Relaxed structures: amorphous Si50Ti19Y17La14 oxide

A learned potential made each cell by melting and quenching, and DFT then relaxed it at 0 K.

A cell of the glass, with its volume free (La4O65Si18Ti7Y6), relaxed in r2SCAN+rVV10:
100
Lattice="10.928 0 0 0 10.928 0 0 0 10.928" pbc="T T T"
Y 3.427 9.026 0.144
Si 3.619 5.504 0.212
O 5.236 5.558 0.155
O 9.829 6.934 0.151
La 7.105 3.483 0.33
Y 2.93 2.282 0.418
O 0.994 9.009 0.376
O 2.814 6.875 0.486
Si 10.666 3.56 0.705
Si 8.398 6.486 0.73
O 2.537 0.226 0.885
O 7.638 7.79 1.29
O 3.247 4.401 1.373
O 0.524 4.753 1.384
O 10.618 0.343 1.461
Y 0.734 6.883 1.454
Si 6.519 0.161 1.574
O 8.362 5.227 1.716
O 8.017 0.736 1.828
Ti 1.208 10.326 1.806
O 9.774 2.775 1.956
O 5.407 1.244 2.057
Si 9.513 1.168 2.336
O 6.147 9.695 2.288
O 3.1 9.174 2.414
Si 6.89 8.294 2.655
O 7.189 3.209 2.756
O 0.339 8.623 2.775
O 5.762 7.145 2.94
O 3.105 2.551 3.062
Ti 2.934 4.447 3.225
Ti 8.431 4.243 3.329
O 1.895 6.072 3.409
O 10.18 5.896 3.534
Ti 4.547 1.627 3.708
O 1.106 10.786 3.694
O 4.573 4.95 3.769
O 7.925 8.558 3.85
O 9.671 0.959 3.905
Si 3.473 9.453 3.957
Si 5.775 6.015 4.113
O 3.735 0.132 4.207
O 7.325 5.517 4.181
Si 0.726 9.264 4.19
Si 0.615 5.46 4.286
O 1.285 3.964 4.44
O 4.736 8.814 4.707
O 2.176 8.808 4.797
O 9.174 3.817 5.06
Y 8.981 7.152 5.124
O 5.068 2.469 5.227
O 10.581 8.985 5.333
O 6.97 0.812 5.544
La 0.797 1.625 5.468
Y 8.754 10.652 5.514
O 5.537 6.589 5.596
O 0.358 6.063 5.804
Si 4.876 7.985 6.108
Si 6.23 1.993 6.307
Si 8.498 4.218 6.493
O 8.405 8.725 6.63
O 9.986 0.997 6.739
O 7.183 3.273 6.744
O 8.277 5.831 6.73
O 3.525 7.783 6.875
O 1.912 10.906 6.911
O 5.838 8.797 7.095
Ti 0.857 4.771 7.25
O 2.62 5.351 7.165
La 1.466 8.106 7.175
O 1.067 2.992 7.442
O 5.55 1.399 7.696
O 9.633 4.086 7.676
O 4.173 3.45 7.847
Si 7.285 8.873 7.764
Si 3.735 4.944 8.251
O 5.009 5.933 8.398
O 7.36 10.36 8.413
Si 2.177 10.925 8.485
O 0.514 5.881 8.577
Si 4.529 2.13 8.703
O 7.497 7.686 8.845
O 10.492 8.411 8.752
La 10.18 2.075 8.851
Y 9.324 6.208 8.855
O 3.149 1.24 9.04
O 2.689 9.494 9.037
O 0.699 0.129 9.263
O 7.889 1.741 9.73
Ti 5.981 6.773 9.706
Si 7.651 0.149 9.827
O 3.068 4.79 9.767
Ti 10.68 9.603 9.998
O 4.955 2.525 10.221
O 5.207 8.191 10.281
O 9.075 10.412 10.298
O 7.616 5.794 10.36
O 9.525 3.873 10.511
O 0.807 2.552 10.924
O 6.432 10.829 10.896

A cell of the glass, with its volume free (La6O64Si17Ti6Y6), relaxed in r2SCAN+rVV10:
99
Lattice="11.0252 0 0 0 11.0252 0 0 0 11.0252" pbc="T T T"
Si 10.986 5.594 0.175
Si 6.36 3.902 0.454
Si 3.095 1.42 0.574
O 1.493 5.186 0.61
O 4.163 6.926 0.808
Ti 7.797 8.311 0.797
O 1.901 0.372 1.065
O 6.977 9.829 1.138
O 6.982 2.726 1.294
O 0.638 2.841 1.638
O 5.535 4.882 1.597
O 10.355 5.908 1.706
Ti 0.225 1.163 1.825
O 3.982 1.876 1.807
O 4.127 9.563 1.826
Si 5.208 6.49 1.952
O 9.219 8.334 2.01
O 6.524 7.409 2.106
O 9.354 0.922 2.16
Si 10.34 7.348 2.549
O 0.814 7.894 2.676
Y 1.1 4.629 2.797
Y 2.164 9.699 2.782
O 6.884 0.688 3.282
La 5.461 2.707 3.253
O 0.848 0.505 3.434
La 5.873 9.61 3.382
Si 8.405 1.174 3.461
O 4.539 6.545 3.477
O 2.473 3.218 3.95
O 8.288 2.77 3.967
O 10.746 3.666 4.148
O 9.87 6.826 4.058
O 3.768 10.002 4.38
O 9.069 0.391 4.745
O 1.965 5.646 4.726
O 6.696 5.883 4.861
Si 5.118 6.009 4.921
Si 9.36 3.547 4.958
Si 2.756 4.277 5.132
O 1.535 9.135 5.089
Y 0.87 1.749 5.234
O 4.372 4.563 5.179
O 5.087 1.81 5.258
Ti 8.435 6.728 5.286
O 7.278 8.424 5.278
Si 2.764 10.027 5.634
O 8.801 4.852 5.73
Y 0.589 7.194 5.68
O 2.48 0.526 6.134
O 9.835 2.55 6.183
O 4.632 6.912 6.197
O 5.98 10.531 6.164
Si 5.886 1.151 6.434
O 2.033 3.565 6.443
O 9.456 7.464 6.522
Ti 8.997 0.666 6.562
Si 7.001 9.323 6.61
O 7.405 1.665 6.689
O 10.907 0.229 6.768
O 0.218 5.464 7.023
O 3.345 9.41 7.059
O 8.315 10.029 7.238
Si 1.299 4.491 7.667
Si 5.148 7.154 7.708
O 6.211 8.389 7.715
O 1.218 7.955 7.756
O 5.058 1.434 7.854
Y 3.073 0.452 8.331
La 9.074 3.836 8.286
Si 2.609 8.518 8.268
Si 10.905 0.407 8.415
O 2.542 5.103 8.444
O 9.52 1.308 8.49
O 5.827 5.894 8.506
O 0.423 3.49 8.605
O 3.859 7.485 8.668
O 8.444 6.229 8.752
Y 9.997 8.032 8.755
O 1.198 1.202 8.911
O 10.624 10.086 9.197
O 7.413 2.403 9.486
O 2.697 9.577 9.473
Ti 5.82 1.683 9.588
Si 7.082 6.198 9.583
O 6.353 11.015 9.849
O 10.916 6.842 10.255
O 4.003 0.777 10.386
Ti 0.581 2.766 10.423
La 3.505 5.127 10.411
O 8.697 8.884 10.378
O 5.156 3.385 10.478
O 6.589 7.443 10.474
La 8.543 0.231 10.612
O 7.267 4.928 10.598
O 10.295 4.206 10.658
O 2.407 2.717 10.781
La 4.801 9.293 10.788
O 10.66 1.347 10.947

A cell of the glass, with its volume free (La4O65Si18Ti7Y6), relaxed in r2SCAN+rVV10:
100
Lattice="11.0037 0 0 0 11.0037 0 0 0 11.0037" pbc="T T T"
O 7.344 6.732 0.114
La 9.741 10.657 0.119
O 9.501 4.757 0.237
O 0.211 8.561 0.157
Si 1.789 8.472 0.408
O 4.372 3.048 0.623
Si 7.212 8.196 0.817
O 0.995 4.792 1.106
O 8.693 8.759 1.056
O 7.406 3.482 1.223
La 5.45 5.287 1.178
O 8.453 0.938 1.624
Si 10.406 4.784 1.61
Si 4.617 2.338 2.023
O 2.087 8.311 2.002
O 5.955 1.402 2.098
Si 7.519 2.131 2.108
O 10.044 6.282 2.111
O 3.404 5.879 2.207
O 6.406 7.945 2.214
O 3.281 1.602 2.676
O 10.457 3.683 2.771
Si 2.536 7.049 2.915
O 4.785 3.643 2.978
La 2.23 4.078 3.372
O 1.541 10.812 3.461
O 1.284 6.237 3.599
Si 3.035 0.356 3.72
O 7.672 2.573 3.668
O 6.254 5.79 3.666
Si 6.846 7.289 3.68
O 4.201 10.278 3.676
Ti 10.193 6.74 3.955
O 8.422 7.28 3.97
La 6.621 10.846 4.037
O 3.45 7.688 4.083
O 8.872 10.654 4.287
O 10.862 8.366 4.399
Y 9.54 3.285 4.732
O 6.146 8.41 4.657
Ti 1.002 9.629 4.779
Y 5.836 3.971 4.884
O 5.335 1.715 5.008
O 10.138 5.489 5.265
Ti 4.375 8.629 5.284
O 2.928 0.925 5.365
O 3.643 4.383 5.408
O 1.205 3.506 5.594
Ti 9.257 10.955 5.932
Si 4.456 0.846 6.044
O 9.993 1.674 6.016
O 7.895 3.865 6.042
O 2.341 9.054 5.998
O 0.259 10.629 6.008
O 4.9 10.281 6.099
O 7.428 0.556 6.395
Si 2.469 4.114 6.505
O 4.615 7.328 6.571
O 8.954 9.331 6.81
Y 0.991 1.521 7.027
O 6.106 4.971 7.307
O 1.946 5.416 7.363
O 4.991 1.309 7.536
O 2.834 2.911 7.545
Y 10.624 5.334 7.504
Si 7.425 4.022 7.569
Si 1.823 9.087 7.564
Si 6.642 1.008 7.718
O 0.284 8.758 7.801
Ti 5.58 6.719 7.905
Si 9.668 8.626 8.043
O 10.764 3.219 8.06
O 7.034 2.528 8.16
O 2.249 10.552 8.185
O 9.501 7.026 8.273
O 2.598 7.92 8.313
O 6.456 8.218 8.515
O 8.501 4.615 8.621
O 6.812 10.943 8.927
O 10.871 0.812 9.016
Ti 2.609 6.323 9.144
O 4.453 6.13 9.16
O 4.486 9.792 9.229
Si 10.477 2.326 9.381
Y 4.267 2.975 9.381
Si 6.063 9.542 9.376
O 9.187 9.189 9.479
O 0.535 5.647 9.643
Si 3.158 10.635 9.606
O 3.409 1.146 9.938
O 2.71 4.453 10.022
O 8.992 2.28 10.078
O 6.261 4.144 10.071
Ti 7.996 3.836 10.409
O 0.533 2.927 10.479
Si 1.181 4.412 10.526
Y 9.634 7.107 10.649
O 2.483 7.156 10.764
O 2.41 9.862 10.826
O 6.367 9.283 10.949

A cell of the glass, with its volume free (La6O66Si17Ti7Y6), relaxed in r2SCAN+rVV10:
102
Lattice="11.0089 0 0 0 11.0089 0 0 0 11.0089" pbc="T T T"
Si 7.292 1.827 0.218
Y 5.331 9.946 0.169
O 0.849 7.832 0.335
Si 0.259 1.593 0.557
O 5.968 2.819 0.624
O 10.942 3.191 0.589
O 9.98 6.077 0.595
O 3.779 6.869 0.648
O 3.214 2.048 0.893
O 6.126 5.454 0.881
La 2.236 4.464 1.223
O 2.853 9.38 1.308
La 9.612 8.271 1.73
O 7.892 1.801 1.771
La 8.907 4.245 1.794
O 0.801 0.845 1.879
Ti 4.99 6.684 1.887
O 5.869 8.536 1.934
O 5.452 0.231 2.158
O 8.265 10.048 2.603
O 4.044 4.953 2.659
O 8.197 6.672 2.695
Si 2.565 8.645 2.7
Y 2.898 1.028 2.77
Ti 6.312 1.826 2.935
O 0.979 8.219 2.919
O 0.789 5.572 3.177
O 3.561 7.502 3.197
Ti 6.558 9.915 3.157
O 10.021 2.952 3.255
O 2.235 3.09 3.316
O 4.643 2.271 3.629
O 7.12 3.504 3.704
O 2.72 9.898 3.729
O 5.84 6.368 3.784
La 9.512 0.902 3.874
Si 7.239 7.129 3.899
Ti 3.809 3.863 4.041
Si 0.716 6.967 3.977
O 7.032 0.734 4.153
O 10.152 7.322 4.426
O 7.08 8.626 4.433
Y 0.502 3.758 4.688
O 5.071 10.233 4.795
Ti 6.843 4.516 5.184
Si 3.515 10.175 5.163
O 2.774 0.626 5.293
O 0.401 1.655 5.307
O 9.743 4.796 5.27
O 7.783 6.352 5.295
O 1.575 7.167 5.303
O 5.084 4.499 5.376
O 2.588 4.666 5.37
Si 9.427 6.305 5.493
La 4.153 6.963 5.561
O 8.712 0.584 6.16
Si 1.417 0.827 6.242
O 3.241 9.087 6.297
Y 6.405 0.224 6.406
O 0.767 10.44 6.644
O 7.402 3.923 6.773
O 4.754 1.519 6.871
O 9.762 6.929 6.943
Si 2.385 4.765 7.002
O 0.873 4.312 7.253
La 1.119 8.358 7.357
O 2.08 1.679 7.479
O 2.751 6.254 7.527
O 5.418 7.014 7.587
O 6.572 9.472 7.586
Si 8.911 1.045 7.692
O 3.512 3.824 7.682
Si 3.644 2.197 7.759
O 9.739 2.389 8.008
O 7.401 1.614 8.115
Si 9.192 6.531 8.445
Si 6.399 8.09 8.356
Ti 7.748 3.462 8.546
O 9.358 10.778 8.58
O 7.821 7.298 8.669
O 9.167 4.932 8.756
Y 0.071 3.567 9.133
O 10.503 7.148 9.216
O 3.903 1.975 9.341
O 2.633 8.245 9.295
O 6.329 4.292 9.411
Y 4.061 6.502 9.386
O 0.536 9.951 9.721
O 5.611 8.237 9.8
Si 9.968 10.391 10.019
O 1.344 1.678 10.242
O 1.166 5.369 10.204
O 8.264 2.85 10.41
O 3.26 10.767 10.4
Si 2.963 1.354 10.47
O 4.031 4.518 10.589
Si 0.148 6.565 10.611
Ti 1.97 9.214 10.586
O 6.791 0.422 10.684
O 9.207 9.231 10.79
Si 5.593 4.245 10.894
O 10.035 0.731 10.953

A cell of the glass, with its volume free (La4O65Si18Ti7Y6), relaxed in r2SCAN+rVV10:
100
Lattice="11.02 0 0 0 11.02 0 0 0 11.02" pbc="T T T"
Si 7.114 2.827 0.027
O 0.83 6.946 0.021
Si 8.325 8.465 0.096
Si 0.234 8.4 0.224
O 10.123 4.448 0.835
O 9.751 8.21 0.77
O 4.011 2.543 1.149
Si 10.927 3.064 1.149
O 1.577 0.722 1.161
Si 5.739 8.88 1.163
O 7.367 8.961 1.285
O 1.112 9.233 1.298
La 2.17 5.488 1.488
O 5.294 7.358 1.508
O 6.872 2.888 1.641
O 4.758 5.03 1.611
O 1.306 3.337 1.888
Si 0.723 10.666 2.009
O 10.088 10.729 1.962
O 9.902 2.332 2.203
O 5.095 9.99 2.152
O 7.254 0.346 2.51
Ti 5.154 3.439 2.55
Ti 8.937 0.832 2.841
La 8.554 4.275 2.898
Y 2.54 1.774 3.004
Ti 5.281 6.257 3.071
Si 5.776 0.078 3.169
O 0.558 5.959 3.218
O 4.87 1.408 3.278
O 1.115 0.018 3.526
O 3.599 3.739 3.504
O 6.284 4.689 3.481
O 3.621 6.603 3.824
O 9.01 6.626 3.767
O 6.509 7.375 3.833
O 8.221 2.361 4.186
O 1.689 8.474 4.205
Si 10.531 6.134 4.402
O 9.248 0.208 4.612
Si 7.847 7.326 4.73
O 5.996 10.442 4.652
Si 2.728 7.51 4.909
O 10.088 4.649 4.962
O 2.033 2.337 5.214
O 8.314 8.827 5.177
La 0.032 9.642 5.234
Si 8.739 1.55 5.486
Y 3.038 4.428 5.506
O 10.635 7.225 5.613
O 2.045 6.332 5.829
O 5.059 5.02 5.904
O 3.677 8.407 5.943
Ti 7.247 10.196 5.928
O 2.618 10.864 5.956
O 7.601 6.545 6.119
O 10.01 2.157 6.25
O 7.622 0.906 6.466
Si 2.421 1.399 6.472
Ti 9.811 3.913 6.769
O 8.056 4.109 6.804
O 3.882 2.098 6.945
Si 2.844 9.477 6.852
Ti 6.39 5.027 7.052
O 1.336 8.859 7.09
Ti 0.575 6.912 7.311
O 0.113 5.069 7.416
O 6.572 9.485 7.435
O 9.509 9.616 7.508
O 1.49 1.353 7.769
O 3.061 4.378 7.936
Y 8.013 7.718 7.984
Si 4.137 3.148 8.172
O 5.634 3.663 8.204
O 3.497 9.974 8.245
O 6.289 6.33 8.333
O 1.895 6.648 8.543
O 10.114 7.129 8.465
O 9.756 3.387 8.796
Si 9.782 10.055 9.013
O 10.041 0.637 9.076
Y 5.395 10.384 9.134
Si 2.542 5.334 9.22
O 3.608 2.48 9.562
Si 9.756 2.098 9.733
La 1.751 0.393 9.775
Y 10.501 5.376 9.819
O 0.07 9.453 9.903
O 8.452 9.612 9.899
O 1.454 4.548 10.131
O 3.725 5.718 10.221
O 7.852 7.157 10.315
O 5.975 1.779 10.431
Y 5.821 6.059 10.497
O 3.959 0.255 10.638
O 7.12 4.338 10.566
O 5.469 8.901 10.582
O 8.45 1.98 10.67
Si 4.389 1.79 10.83
O 0.015 2.206 10.764

A cell of the glass, with its volume free (La6O66Si18Ti6Y6), relaxed in r2SCAN+rVV10:
102
Lattice="11.2539 0 0 0 11.2539 0 0 0 11.2539" pbc="T T T"
Ti 11.167 0.556 0.132
O 4.32 1.415 0.123
Si 6.555 6.379 0.208
O 5.652 9.727 0.242
O 9.439 0.777 0.696
Y 1.818 8.477 0.667
O 10.943 9.712 0.749
O 2.363 6.391 0.75
O 10.182 3.655 0.915
O 5.804 5.11 0.875
La 7.609 3.488 1.023
O 6.757 7.585 1.323
Si 6.477 9.155 1.503
O 2.934 10.448 1.545
O 7.969 9.859 1.626
O 0.862 0.876 1.689
Si 8.684 0.06 1.991
La 3.419 4.041 2.056
O 1.147 4.059 2.276
Si 2.267 0.407 2.433
Si 10.836 4.279 2.355
O 10.116 5.739 2.482
O 7.68 1.15 2.592
O 3.226 1.687 2.703
O 1.086 8.223 2.829
O 5.658 9.485 2.858
O 9.844 10.824 3.019
La 9.951 8.437 3.051
O 7.233 3.804 3.224
O 10.129 3.347 3.531
O 2.621 6.21 3.718
O 7.83 7.311 3.78
O 1.659 0.028 3.902
Y 11.031 1.266 3.985
Si 2.113 7.747 3.972
O 3.435 8.645 4.046
Y 8.632 5.181 4.102
Si 4.825 9.441 4.236
O 3.245 3.856 4.504
Y 7.419 2.046 4.637
O 4.571 10.843 4.942
Si 2.77 5.258 5.067
O 10.103 6.706 5.069
La 3.18 1.485 5.219
O 8.756 9.354 5.238
Ti 7.452 7.984 5.333
O 9.435 0.792 5.401
O 1.289 7.702 5.423
O 5.779 8.69 5.36
O 5.516 2.305 5.647
O 1.097 5.135 5.595
O 0.943 2.094 5.703
O 7.854 3.957 5.805
Si 0.171 6.559 5.926
O 7.131 0.059 6.069
Si 8.658 10.802 6.074
O 3.504 6.027 6.225
O 7.309 6.463 6.365
Ti 0.703 3.518 6.747
O 10.167 3.586 6.948
Si 7.234 4.95 6.905
Si 5.194 2.899 7.106
Y 5.325 10.604 7.129
O 3.616 2.949 7.297
O 3.207 0.171 7.421
O 5.855 4.343 7.458
O 0.061 6.562 7.52
O 9.085 10.328 7.584
Y 2.493 7.276 7.692
O 4.161 8.762 7.989
O 8.287 2.175 8.145
O 1.488 9.181 8.136
O 5.755 1.707 8.174
Si 9.169 3.496 8.186
O 8.297 4.903 8.163
O 1.206 3.381 8.37
O 6.791 9.173 8.408
Ti 2.753 10.198 8.713
Si 8.118 9.984 8.846
Si 7.103 1.617 9.147
O 2.594 6.058 9.346
O 4.76 10.718 9.422
O 7.582 0.109 9.505
La 2.948 2.229 9.453
La 9.818 6.41 9.537
O 9.835 3.75 9.647
Ti 5.076 8.74 9.676
O 10.926 10.833 9.805
O 9.036 9.036 9.878
O 5.77 7.137 10.23
O 2.323 0.025 10.251
O 0.122 7.98 10.305
O 6.904 2.51 10.415
O 3.373 8.86 10.431
Si 10.576 9.386 10.426
O 0.493 2.188 10.624
O 0.491 5.052 10.616
Si 2.158 5.432 10.723
Si 11.015 3.6 10.763
O 2.842 3.989 11.024
O 8.065 5.901 11.017
Ti 4.056 10.998 11.207
